Relaxed structures: F-43m YNiSb(110) on Fm-3m Li2S(110)

3 cells of YNiSb(110) on 4 of Li2S(110), with [1-1-2] along [1-10]; the film is strained by +3.5% and +3.5% in the plane and −2.1% along its normal. The learned potential PET-MAD placed the film on the substrate, for up to three pairs of terminations. DFT then relaxed up to 6 Å on each side of the interface, with the rest of the substrate held and the rest of the film rigid, and the same atoms of each slab alone.

The interface (72 Li, 30 Ni, 36 S, 30 Sb and 30 Y atoms), relaxed in r2SCAN+rVV10:
198
Lattice="8.0042 0 0 0 11.3196 0 0 0 51.2" pbc="T T F"
S 0.004 0 6.545
S 4.006 0 6.545
S 0.004 5.66 6.545
S 4.006 5.66 6.545
Li 2.003 1.264 6.616
Li 6.005 1.264 6.616
Li 2.004 4.395 6.61
Li 6.006 4.395 6.61
Li 2.003 6.924 6.616
Li 6.005 6.924 6.616
Li 2.004 10.054 6.61
Li 6.006 10.054 6.61
Li 0.001 1.399 8.517
Li 4.003 1.399 8.517
S 2.002 2.831 8.475
S 6.004 2.831 8.475
Li 0 4.262 8.518
Li 4.002 4.262 8.518
Li 0.001 7.059 8.517
Li 4.003 7.059 8.517
S 2.002 8.49 8.475
S 6.004 8.49 8.475
Li 0 9.922 8.518
Li 4.002 9.922 8.518
S 0.001 0 10.523
S 4.003 0 10.523
Li 2.001 1.413 10.506
Li 6.003 1.413 10.506
Li 2.003 4.248 10.505
Li 6.005 4.248 10.505
S 0.001 5.66 10.523
S 4.003 5.66 10.523
Li 2.001 7.073 10.506
Li 6.003 7.073 10.506
Li 2.003 9.908 10.505
Li 6.005 9.908 10.505
Li 0 1.415 12.497
Li 4.002 1.415 12.497
S 2.001 2.83 12.497
S 6.003 2.83 12.497
Li 0 4.245 12.497
Li 4.002 4.245 12.497
Li 0 7.075 12.497
Li 4.002 7.075 12.497
S 2.001 8.49 12.497
S 6.003 8.49 12.497
Li 0 9.905 12.497
Li 4.002 9.905 12.497
S 0 0 14.498
S 4.002 0 14.498
Li 2.001 1.415 14.498
Li 6.003 1.415 14.498
Li 2.001 4.245 14.498
Li 6.003 4.245 14.498
S 0 5.66 14.498
S 4.002 5.66 14.498
Li 2.001 7.075 14.498
Li 6.003 7.075 14.498
Li 2.001 9.905 14.498
Li 6.003 9.905 14.498
Li 0 1.415 16.499
Li 4.002 1.415 16.499
S 2.001 2.83 16.499
S 6.003 2.83 16.499
Li 0 4.245 16.499
Li 4.002 4.245 16.499
Li 0 7.075 16.499
Li 4.002 7.075 16.499
S 2.001 8.49 16.499
S 6.003 8.49 16.499
Li 0 9.905 16.499
Li 4.002 9.905 16.499
S 7.999 0.041 18.474
Li 2.007 1.41 18.513
Li 5.994 1.427 18.507
Li 2.01 4.206 18.525
Li 5.995 4.242 18.524
S 0.006 5.605 18.537
S 3.992 5.666 18.49
Li 1.99 7.056 18.491
Li 6.003 7.052 18.456
Li 1.983 9.905 18.493
Li 6.008 9.908 18.483
S 4.002 11.3 18.535
Li 7.917 7.095 20.39
S 6.05 8.453 20.407
Li 7.974 9.986 20.428
Li 4.003 1.405 20.464
Li 7.97 1.47 20.509
Li 3.974 4.335 20.493
Li 4.068 7.137 20.482
S 1.907 8.479 20.476
Li 3.992 9.782 20.54
S 2.068 2.766 20.578
S 5.933 2.894 20.566
Li 0.067 4.18 20.642
Li 1.858 6.783 22.087
Li 6.226 9.717 22.32
S 7.816 0.156 22.436
Li 5.899 1.5 22.493
S 3.96 5.913 22.487
Li 2.037 1.085 22.608
Li 1.667 9.782 22.606
Li 2.443 4.046 22.694
Li 5.813 4.322 22.651
S 4.046 10.691 22.722
S 0.257 5.27 22.788
Li 6.468 6.923 23.247
Ni 3.123 9.999 24.846
Y 0.26 3.409 24.941
Y 3.061 7.141 24.91
Sb 0.307 8.884 24.876
Y 5.708 11.12 24.924
Sb 3.038 1.792 25.047
Ni 0.348 6.195 25.008
Ni 5.638 2.584 25.228
Sb 5.788 5.166 25.365
Sb 4.306 9.14 27.038
Y 1.642 10.993 26.988
Sb 1.602 5.348 27.119
Ni 6.984 10.092 27.116
Sb 7.008 1.563 27.158
Ni 1.573 2.522 27.179
Ni 4.272 6.326 27.171
Y 6.981 7.292 27.182
Y 4.175 3.504 27.328
Sb 2.911 1.537 29.329
Y 0.259 3.501 29.331
Ni 0.328 6.298 29.329
Y 2.926 7.282 29.304
Sb 0.304 9.169 29.305
Ni 2.97 10.072 29.267
Y 5.603 11.018 29.287
Ni 5.669 2.479 29.364
Sb 5.63 5.39 29.352
Sb 6.964 1.585 31.492
Ni 1.642 2.518 31.493
Y 4.275 3.485 31.493
Sb 1.628 5.358 31.492
Ni 4.31 6.291 31.493
Y 6.943 7.258 31.493
Sb 4.296 9.131 31.492
Ni 6.978 10.064 31.493
Y 1.607 11.031 31.493
Sb 2.962 1.585 33.676
Ni 5.644 2.518 33.677
Y 0.272 3.485 33.678
Sb 5.63 5.358 33.676
Ni 0.308 6.291 33.677
Y 2.94 7.258 33.678
Sb 0.294 9.131 33.676
Ni 2.976 10.064 33.677
Y 5.609 11.031 33.678
Sb 6.964 1.585 35.861
Ni 1.642 2.518 35.862
Y 4.275 3.485 35.862
Sb 1.628 5.358 35.861
Ni 4.31 6.291 35.862
Y 6.943 7.258 35.862
Sb 4.296 9.131 35.861
Ni 6.978 10.064 35.862
Y 1.607 11.031 35.862
Sb 2.962 1.585 38.045
Ni 5.644 2.518 38.047
Y 0.272 3.485 38.047
Sb 5.63 5.358 38.045
Ni 0.308 6.291 38.047
Y 2.94 7.258 38.047
Sb 0.294 9.131 38.045
Ni 2.976 10.064 38.047
Y 5.609 11.031 38.047
Sb 6.964 1.585 40.23
Ni 1.642 2.518 40.231
Y 4.275 3.485 40.231
Sb 1.628 5.358 40.23
Ni 4.31 6.291 40.231
Y 6.943 7.258 40.231
Sb 4.296 9.131 40.23
Ni 6.978 10.064 40.231
Y 1.607 11.031 40.231
Sb 2.967 1.578 42.432
Ni 5.621 2.532 42.425
Y 0.261 3.493 42.414
Sb 5.635 5.352 42.432
Ni 0.285 6.305 42.425
Y 2.929 7.266 42.414
Sb 0.299 9.125 42.432
Ni 2.953 10.078 42.425
Y 5.597 11.039 42.414
Ni 1.581 2.551 44.407
Ni 4.249 6.325 44.407
Ni 6.917 10.098 44.407
Y 4.286 3.474 44.58
Y 6.954 7.247 44.58
Y 1.617 11.02 44.58
Sb 7.019 1.542 44.654
Sb 1.683 5.315 44.654
Sb 4.351 9.088 44.654

The strained slab of F-43m YNiSb(110) alone (30 Ni, 30 Sb and 30 Y atoms), relaxed in r2SCAN+rVV10:
90
Lattice="8.0042 0 0 0 11.3196 0 0 0 33.6" pbc="T T F"
Sb 3.014 1.563 6.947
Sb 5.682 5.336 6.947
Sb 0.345 9.109 6.947
Y 0.28 3.496 7.029
Y 2.948 7.269 7.029
Y 5.616 11.042 7.029
Ni 5.616 2.551 7.214
Ni 0.28 6.324 7.214
Ni 2.948 10.097 7.214
Sb 6.973 1.593 9.15
Sb 4.305 9.14 9.15
Ni 1.58 2.583 9.161
Y 4.257 3.516 9.162
Sb 1.637 5.366 9.15
Ni 4.248 6.356 9.161
Y 6.925 7.289 9.162
Ni 6.916 10.129 9.161
Y 1.589 11.062 9.162
Sb 2.95 1.61 11.344
Y 0.261 3.513 11.34
Sb 5.618 5.383 11.344
Y 2.929 7.286 11.34
Sb 0.281 9.156 11.344
Y 5.597 11.059 11.34
Ni 5.657 2.529 11.351
Ni 0.321 6.302 11.351
Ni 2.989 10.076 11.351
Sb 6.964 1.603 13.514
Ni 1.642 2.536 13.515
Y 4.275 3.503 13.516
Sb 1.628 5.377 13.514
Ni 4.31 6.31 13.515
Y 6.943 7.277 13.516
Sb 4.296 9.15 13.514
Ni 6.978 10.083 13.515
Y 1.607 11.05 13.516
Sb 2.962 1.603 15.699
Ni 5.644 2.536 15.7
Y 0.273 3.503 15.7
Sb 5.63 5.377 15.699
Ni 0.308 6.31 15.7
Y 2.941 7.277 15.7
Sb 0.294 9.15 15.699
Ni 2.976 10.083 15.7
Y 5.609 11.05 15.7
Sb 6.964 1.603 17.884
Ni 1.642 2.536 17.885
Y 4.275 3.503 17.885
Sb 1.628 5.377 17.884
Ni 4.31 6.31 17.885
Y 6.943 7.277 17.885
Sb 4.296 9.15 17.884
Ni 6.978 10.083 17.885
Y 1.607 11.05 17.885
Sb 2.962 1.603 20.068
Ni 5.644 2.536 20.069
Y 0.273 3.503 20.07
Sb 5.63 5.377 20.068
Ni 0.308 6.31 20.069
Y 2.941 7.277 20.07
Sb 0.294 9.15 20.068
Ni 2.976 10.083 20.069
Y 5.609 11.05 20.07
Sb 6.964 1.603 22.253
Ni 1.642 2.536 22.254
Y 4.275 3.503 22.254
Sb 1.628 5.377 22.253
Ni 4.31 6.31 22.254
Y 6.943 7.277 22.254
Sb 4.296 9.15 22.253
Ni 6.978 10.083 22.254
Y 1.607 11.05 22.254
Ni 5.622 2.55 24.448
Y 0.261 3.512 24.437
Ni 0.285 6.324 24.448
Y 2.929 7.285 24.437
Ni 2.954 10.097 24.448
Y 5.597 11.058 24.437
Sb 2.968 1.597 24.455
Sb 5.636 5.37 24.455
Sb 0.299 9.143 24.455
Ni 1.581 2.57 26.43
Ni 4.249 6.343 26.43
Ni 6.917 10.116 26.43
Y 4.286 3.492 26.603
Y 6.954 7.266 26.603
Y 1.618 11.039 26.603
Sb 7.019 1.56 26.677
Sb 1.683 5.334 26.677
Sb 4.351 9.107 26.677
